Relaxed structures from a DFT study of Mo(NMe2)4 adsorbed on amorphous SiO2 with 4.1 F per nm²

They can include metastable forms and reference structures, such as a clean host or a free molecule. Learned potentials proposed many of the starting structures, and made any amorphous part.

A slab (C8F6H30MoN4O54Si29), relaxed in r2SCAN+rVV10 with the first 34 atoms held:
132
Lattice="12.0481 0 0 -0.1842 12.0409 0 0 0 34" pbc="T T F"
H 6.495 8.504 5
H 1.397 2.37 5.221
H 5.891 4.253 5.189
H 11.44 11.547 5.236
O 0.269 11.591 5.618
O 0.771 2.226 5.933
O 8.161 3.645 6.092
H 10.633 4.226 6.212
Si 6.606 3.958 6.436
Si 6.571 8.685 6.449
Si 0.771 0.764 6.654
O 7.192 10.182 6.744
H 2.94 4.14 6.884
Si 9.444 3.98 7.027
O 5.941 2.668 7.147
O 7.549 7.546 7.092
O 5.076 8.57 7.086
O 2.237 0.405 7.21
O 6.488 5.182 7.481
O 9.145 0.083 7.704
O 11.695 0.874 7.784
O 9.067 5.368 7.81
O 3.884 10.753 7.875
O 9.703 2.679 7.951
Si 7.654 6.183 7.968
Si 7.948 10.878 8
Si 3.326 0.06 8.346
Si 10.2 1.178 8.301
Si 4.285 9.267 8.312
O 8.806 9.659 8.647
O 2.967 8.441 8.835
O 6.863 11.426 9.101
O 5.329 9.28 9.562
O 2.308 11.819 9.685
Si 2.985 4.288 8.334
O 3.007 5.886 8.462
O 4.477 1.156 8.659
Si 5.353 2.518 8.657
O 4.351 3.729 8.991
O 1.761 3.608 9.158
O 7.319 6.462 9.521
Si 2.85 7.019 9.568
O 6.542 2.651 9.758
O 10.306 1.058 9.896
Si 9.179 9.513 10.235
O 1.403 6.789 10.273
O 11.734 3.168 10.642
O 4.129 7.032 10.58
O 10.639 10.075 10.557
Si 1.293 3.288 10.684
O 9.01 7.991 10.747
Si 7.08 11.511 10.707
O 9.056 3.161 10.77
Si 4.976 8.391 10.918
Si 10.427 2.265 10.988
Si 7.6 2.477 10.97
Si 7.677 7.095 10.953
Si 2.015 0.297 11.13
O 7.883 0.893 11.09
O 8.126 10.368 11.11
O 2.037 1.93 11.209
O 0.322 11.865 11.329
O 6.409 7.948 11.523
O 1.69 4.569 11.641
Si 1.169 6.109 11.729
O 5.806 11.35 11.709
Si 11.418 10.681 11.842
O 4.009 9.238 11.895
O 8.008 5.942 12.032
O 2.739 11.584 12.247
O 11.694 6.116 12.326
O 0.268 9.406 12.329
O 10.58 1.678 12.439
O 7.035 2.904 12.436
O 1.914 7.179 12.717
Si 3.356 10.267 12.961
O 10.476 11.309 12.991
Si 1.14 8.489 13.331
Si 5.852 11.452 13.341
Si 8.521 5.71 13.526
F 9.124 4.261 13.663
Si 10.222 0.698 13.764
H 1.222 1.706 13.803
Si 7.288 2.018 13.782
O 6.093 0.922 13.864
O 8.651 1.197 13.887
Si 11.299 6.503 13.863
O 9.705 6.729 13.947
O 2.29 9.47 13.899
F 7.097 10.637 13.865
O 4.531 10.769 13.944
H 2.944 1.393 14.081
O 0.061 7.823 14.364
F 7.343 5.877 14.54
C 1.999 1.666 14.562
F 11.204 1.697 14.673
H 9.085 9.928 14.749
F 11.701 5.314 14.815
H 10.838 9.867 14.945
H 2.123 2.675 14.979
F 7.11 2.968 15.023
C 9.919 10.262 15.368
N 9.97 11.74 15.446
N 1.673 0.695 15.602
H 3.668 0.077 15.902
H 7.924 11.788 16.026
H 10.476 3.089 16.251
H 1.252 9.936 16.288
C 9.075 0.133 16.365
Mo 11.978 0.382 16.407
H 9.024 1.218 16.414
H 9.8 9.851 16.373
C 2.838 0.514 16.47
H 3.186 1.474 16.876
H 0.068 8.884 17.093
C 10.981 3.155 17.211
H 11.691 3.991 17.163
C 0.72 9.757 17.224
H 2.42 11.892 17.303
H 9.077 11.783 17.37
N 11.649 1.905 17.549
N -0.036 10.942 17.609
H 10.237 3.398 17.982
H 1.46 9.504 17.995
C 0.318 2.052 18.81
H 1.039 2.879 18.766
H 10.589 9.894 18.781
C 11.299 10.73 18.858
H 0.857 1.137 19.055
H 10.752 11.63 19.137
H 11.667 2.273 19.63
H -0.048 10.483 19.666

A slab (C8F6H30MoN4O54Si29), relaxed in r2SCAN+rVV10 with the first 34 atoms held:
132
Lattice="12.0481 0 0 -0.1842 12.0409 0 0 0 34" pbc="T T F"
H 6.495 8.504 5
H 1.397 2.37 5.221
H 5.891 4.253 5.189
H 11.44 11.547 5.236
O 0.269 11.591 5.618
O 0.771 2.226 5.933
O 8.161 3.645 6.092
H 10.633 4.226 6.212
Si 6.606 3.958 6.436
Si 6.571 8.685 6.449
Si 0.771 0.764 6.654
O 7.192 10.182 6.744
H 2.94 4.14 6.884
Si 9.444 3.98 7.027
O 5.941 2.668 7.147
O 7.549 7.546 7.092
O 5.076 8.57 7.086
O 2.237 0.405 7.21
O 6.488 5.182 7.481
O 9.145 0.083 7.704
O 11.695 0.874 7.784
O 9.067 5.368 7.81
O 3.884 10.753 7.875
O 9.703 2.679 7.951
Si 7.654 6.183 7.968
Si 7.948 10.878 8
Si 3.326 0.06 8.346
Si 10.2 1.178 8.301
Si 4.285 9.267 8.312
O 8.806 9.659 8.647
O 2.967 8.441 8.835
O 6.863 11.426 9.101
O 5.329 9.28 9.562
O 2.308 11.819 9.685
Si 2.995 4.298 8.338
O 2.962 5.891 8.477
O 4.463 1.168 8.655
Si 5.346 2.52 8.651
O 4.379 3.758 8.981
O 1.807 3.578 9.176
O 7.282 6.462 9.505
Si 2.84 7.028 9.59
O 6.531 2.604 9.762
O 10.355 1.122 9.907
Si 9.182 9.46 10.228
O 1.417 6.848 10.333
O 11.713 3.327 10.554
O 4.15 7.009 10.565
O 10.654 9.99 10.57
Si 1.286 3.343 10.699
O 8.994 7.938 10.737
Si 7.105 11.486 10.707
O 9.009 3.191 10.77
Si 10.442 2.405 10.904
Si 7.647 7.065 10.944
Si 4.982 8.375 10.898
Si 7.584 2.429 10.967
Si 1.99 0.264 11.148
O 7.964 0.861 11.06
O 8.134 10.328 11.096
O 1.871 1.901 11.231
O 6.409 7.944 11.527
O 0.358 11.678 11.459
O 1.702 4.619 11.65
O 5.853 11.356 11.728
Si 1.141 6.181 11.793
O 4.017 9.259 11.812
Si 11.343 10.562 11.924
O 7.907 5.855 11.978
O 11.611 6.007 12.219
O 2.81 11.638 12.238
O 10.697 1.892 12.408
O 6.985 2.783 12.437
O -0.079 9.291 12.678
O 1.731 7.251 12.848
Si 3.357 10.247 12.897
O 10.257 11.336 12.883
Si 5.88 11.357 13.365
Si 10.193 0.789 13.454
Si 8.382 5.568 13.473
F 8.941 4.097 13.585
Si 0.929 8.527 13.744
Si 7.27 1.938 13.803
Si 11.185 6.154 13.778
O 2.291 9.457 13.759
O 6.131 0.81 13.944
O 8.678 1.148 13.87
O 9.61 6.508 13.903
F 7.129 10.536 13.866
O 4.546 10.674 13.916
F 11.461 4.784 14.516
F 7.196 5.75 14.477
O -0.026 7.314 14.495
F 11.058 0.921 14.77
H 3.137 6.157 14.776
H 10.423 9.051 14.901
F 7.107 2.89 15.039
H 1.018 11.45 15.035
H 1.621 5.458 15.391
N 0.42 9.443 15.389
C 11.025 9.586 15.63
H 10.742 10.64 15.641
C 2.543 5.96 15.676
C 1.131 10.672 15.797
H 4.035 8.172 15.855
H 2.19 10.468 15.93
H 3.122 5.28 16.315
N 2.254 7.187 16.407
H 9.401 7.512 16.726
H 10.765 9.223 16.657
H 0.719 11.043 16.736
H 9.297 5.753 16.797
Mo 0.5 7.883 16.807
C 3.495 7.871 16.761
H 11.312 4.431 17.239
N 11.198 6.536 17.228
C 9.755 6.635 17.268
H 4.157 7.211 17.337
H 3.285 8.761 17.353
H 0.708 5.261 17.835
C 11.664 5.294 17.82
H 9.375 6.684 18.299
H 11.562 10.216 18.526
N 0.916 8.648 18.55
H 11.305 5.181 18.852
H 2.314 7.152 19.048
C 0.168 9.694 19.224
C 1.767 7.966 19.519
H 0.845 10.436 19.672
H 2.493 8.66 19.965
H 11.595 9.291 20.038
H 1.172 7.548 20.344

A slab (C8F6H30MoN4O54Si29), relaxed in r2SCAN+rVV10 with the first 34 atoms held:
132
Lattice="12.0481 0 0 -0.1842 12.0409 0 0 0 34" pbc="T T F"
H 6.495 8.504 5
H 1.397 2.37 5.221
H 5.891 4.253 5.189
H 11.44 11.547 5.236
O 0.269 11.591 5.618
O 0.771 2.226 5.933
O 8.161 3.645 6.092
H 10.633 4.226 6.212
Si 6.606 3.958 6.436
Si 6.571 8.685 6.449
Si 0.771 0.764 6.654
O 7.192 10.182 6.744
H 2.94 4.14 6.884
Si 9.444 3.98 7.027
O 5.941 2.668 7.147
O 7.549 7.546 7.092
O 5.076 8.57 7.086
O 2.237 0.405 7.21
O 6.488 5.182 7.481
O 9.145 0.083 7.704
O 11.695 0.874 7.784
O 9.067 5.368 7.81
O 3.884 10.753 7.875
O 9.703 2.679 7.951
Si 7.654 6.183 7.968
Si 7.948 10.878 8
Si 3.326 0.06 8.346
Si 10.2 1.178 8.301
Si 4.285 9.267 8.312
O 8.806 9.659 8.647
O 2.967 8.441 8.835
O 6.863 11.426 9.101
O 5.329 9.28 9.562
O 2.308 11.819 9.685
Si 3.015 4.298 8.33
O 3.012 5.892 8.474
O 4.471 1.163 8.659
Si 5.36 2.515 8.662
O 4.384 3.747 8.988
O 1.805 3.59 9.144
O 7.303 6.46 9.516
Si 2.849 7.026 9.581
O 6.537 2.621 9.785
O 10.348 1.097 9.901
Si 9.181 9.476 10.222
O 1.406 6.802 10.29
O 11.736 3.284 10.545
O 10.661 10.015 10.492
O 4.126 7.041 10.594
Si 1.305 3.316 10.663
O 9.004 7.959 10.739
Si 7.103 11.494 10.71
O 9.05 3.182 10.752
Si 10.463 2.368 10.909
Si 4.97 8.403 10.927
Si 7.617 2.442 10.976
Si 7.658 7.081 10.955
Si 1.997 0.293 11.13
O 7.962 0.868 11.05
O 8.147 10.347 11.1
O 1.96 1.925 11.211
O 0.31 11.82 11.331
O 6.406 7.957 11.523
O 1.709 4.58 11.627
Si 1.18 6.119 11.748
O 5.853 11.362 11.737
Si 11.419 10.605 11.789
O 4.002 9.269 11.885
O 7.966 5.913 12.021
O 11.707 6.106 12.339
O 0.252 9.355 12.313
O 2.73 11.615 12.257
O 10.736 1.829 12.396
O 7.113 2.805 12.477
O 1.924 7.18 12.742
O 10.379 11.247 12.872
Si 3.348 10.289 12.965
H 3.801 4.225 13.188
Si 1.133 8.482 13.356
Si 5.897 11.38 13.381
Si 10.289 0.704 13.453
F 9.252 4.228 13.507
Si 8.557 5.644 13.483
O 8.761 1.036 13.838
Si 7.402 1.911 13.814
Si 11.281 6.504 13.871
O 9.685 6.721 13.898
O 2.262 9.504 13.885
F 7.098 10.488 13.862
O 4.526 10.778 13.943
O 6.216 0.83 13.951
H 4.567 2.928 14.113
C 4.299 3.995 14.142
H 5.216 4.584 14.199
H 1.676 3.552 14.365
H 5.748 7.715 14.445
O 0.037 7.827 14.368
F 7.413 5.664 14.543
H 4.114 7.016 14.45
F 11.168 0.858 14.743
F 11.645 5.308 14.823
F 7.364 2.867 15.049
C 4.854 7.536 15.064
C 2.269 3.431 15.284
N 3.434 4.3 15.271
H 4.453 8.52 15.342
H 2.548 2.368 15.35
H 1.624 3.675 16.13
H 1.442 6.362 16.147
N 5.187 6.74 16.232
H 7.125 7.526 16.503
Mo 4.07 5.277 16.835
C 6.18 7.408 17.054
H 6.937 4.446 17.161
C 1.468 6.663 17.194
H 1.514 7.763 17.241
H 5.853 8.413 17.359
H 6.651 2.761 17.632
H 0.518 6.355 17.656
N 2.601 6.038 17.847
C 6.474 3.808 17.914
N 5.058 4.112 18.024
H 6.381 6.822 17.952
H 4.509 2.164 18.673
H 6.982 3.978 18.874
C 4.395 3.219 18.961
H 3.329 3.45 19.012
C 2.721 6.457 19.234
H 2.806 7.55 19.328
H 3.603 6.003 19.689
H 1.84 6.149 19.812
H 4.816 3.327 19.971

A slab (C8F6H30MoN4O54Si29), relaxed in r2SCAN+rVV10 with the first 34 atoms held:
132
Lattice="12.0481 0 0 -0.1842 12.0409 0 0 0 34" pbc="T T F"
H 6.495 8.504 5
H 1.397 2.37 5.221
H 5.891 4.253 5.189
H 11.44 11.547 5.236
O 0.269 11.591 5.618
O 0.771 2.226 5.933
O 8.161 3.645 6.092
H 10.633 4.226 6.212
Si 6.606 3.958 6.436
Si 6.571 8.685 6.449
Si 0.771 0.764 6.654
O 7.192 10.182 6.744
H 2.94 4.14 6.884
Si 9.444 3.98 7.027
O 5.941 2.668 7.147
O 7.549 7.546 7.092
O 5.076 8.57 7.086
O 2.237 0.405 7.21
O 6.488 5.182 7.481
O 9.145 0.083 7.704
O 11.695 0.874 7.784
O 9.067 5.368 7.81
O 3.884 10.753 7.875
O 9.703 2.679 7.951
Si 7.654 6.183 7.968
Si 7.948 10.878 8
Si 3.326 0.06 8.346
Si 10.2 1.178 8.301
Si 4.285 9.267 8.312
O 8.806 9.659 8.647
O 2.967 8.441 8.835
O 6.863 11.426 9.101
O 5.329 9.28 9.562
O 2.308 11.819 9.685
Si 2.968 4.282 8.345
O 2.83 5.862 8.585
O 4.46 1.179 8.661
Si 5.347 2.535 8.664
O 4.372 3.778 8.969
O 1.801 3.47 9.129
O 7.279 6.436 9.515
Si 2.818 7.053 9.648
O 6.505 2.648 9.811
O 10.334 1.069 9.897
Si 9.222 9.458 10.223
O 11.677 3.292 10.502
O 1.44 6.972 10.497
Si 1.241 3.285 10.642
O 4.154 7.026 10.584
O 10.724 9.883 10.613
O 8.982 7.941 10.707
Si 7.13 11.486 10.706
O 9.033 3.161 10.764
Si 10.44 2.345 10.904
Si 7.623 7.096 10.934
Si 4.973 8.405 10.899
Si 7.588 2.461 11.003
O 7.914 0.883 11.075
O 8.229 10.388 11.083
Si 2.009 0.234 11.158
O 1.781 1.851 11.22
O 6.412 8.029 11.491
O 1.665 4.582 11.56
O 0.499 11.454 11.568
O 5.903 11.278 11.744
Si 1.038 6.088 11.807
O 3.978 9.278 11.8
Si 11.394 10.412 11.996
O 11.505 5.927 12.08
O 7.816 5.998 12.097
O 2.963 11.774 12.203
O 10.802 1.711 12.332
O 7.125 2.843 12.516
O -0.117 9.097 12.805
Si 3.427 10.363 12.853
O 10.332 11.207 12.942
H 3.509 3.474 13.025
O 1.625 7.022 13.053
F 10.155 4.06 13.268
Si 5.959 11.347 13.382
Si 10.294 0.689 13.454
Si 10.888 5.453 13.541
O 2.237 9.637 13.631
H 1.317 2.689 13.7
Si 8.082 6.362 13.651
Si 1.121 8.48 13.667
O 8.784 1.084 13.838
Si 7.398 1.915 13.828
O 6.219 0.817 13.911
H 4.277 4.823 13.875
O 9.646 6.44 13.915
F 7.195 10.536 13.908
O 4.599 10.687 13.916
C 3.677 3.924 14.013
F 7.492 7.767 14.035
H 5.227 6.892 14.375
H 3.882 8.034 14.419
F 7.354 5.307 14.548
H 4.262 3.2 14.599
F 11.181 0.866 14.743
C 1.585 3.03 14.712
N 2.414 4.217 14.671
O 11.943 5.428 14.674
C 4.509 7.395 15.036
F 7.325 2.79 15.12
H 10.808 7.753 15.1
H 2.129 2.203 15.192
H 0.666 3.211 15.259
Mo 1.846 5.951 15.381
N 0.832 8.183 15.358
H 5.101 8.031 15.71
N 3.701 6.43 15.752
C 11.471 8.216 15.818
H 5.367 5.143 16.028
H 11.153 9.251 15.978
H 2.683 8.968 16.07
H 1.304 10.084 16.215
C 1.62 9.038 16.282
C 4.571 5.624 16.607
H 11.758 4.441 16.753
H 11.399 7.666 16.758
H 3.99 4.853 17.11
N 1.333 5.679 17.222
H 1.441 8.685 17.297
H 5.063 6.25 17.365
C 0.283 4.756 17.62
H 0.71 3.873 18.114
H 2.764 6.938 18.113
H 11.647 5.231 18.337
C 1.933 6.296 18.395
H 1.196 6.892 18.952
H 2.305 5.526 19.086
